Relaxed surfaces of Zr (P63/mmc)

Miller indices refer to the conventional cell with roughly a = 3.2 Å, c = 5.2 Å. A slab's termination, or an adsorbate's site, needn't be the most stable one. Unless it was free, the lattice is the bulk crystal's, which may come from another functional.

A (0001) slab with H added as an adsorbate (HZr12), relaxed in RPBE with the first 6 atoms held:
13
Lattice="0 5.6468 0 -4.8902 2.8234 0 0 0 22.8084" pbc="T T F"
Zr -1.63 0.941 6.36
Zr -3.26 3.765 6.36
Zr 0 3.765 6.36
Zr -3.26 1.882 8.793
Zr 0 1.882 8.793
Zr -1.63 4.706 8.793
Zr -1.63 0.941 11.517
Zr -3.26 3.765 11.517
Zr 0 3.765 11.468
Zr 0 1.945 13.978
Zr -1.576 4.674 13.978
Zr -3.314 7.498 13.978
H 0 3.765 15.087

A (0001) slab with H added as an adsorbate (HZr12), relaxed in RPBE with the first 6 atoms held:
13
Lattice="0 5.6468 0 -4.8902 2.8234 0 0 0 22.8084" pbc="T T F"
Zr -1.63 0.941 6.36
Zr -3.26 3.765 6.36
Zr 0 3.765 6.36
Zr -3.26 1.882 8.793
Zr 0 1.882 8.793
Zr -1.63 4.706 8.793
Zr -1.626 0.939 11.501
Zr -3.266 3.761 11.502
Zr 0 3.772 11.502
Zr -3.274 1.89 13.97
Zr 0 1.865 13.968
Zr -1.615 4.714 13.968
H 0 0 15.029
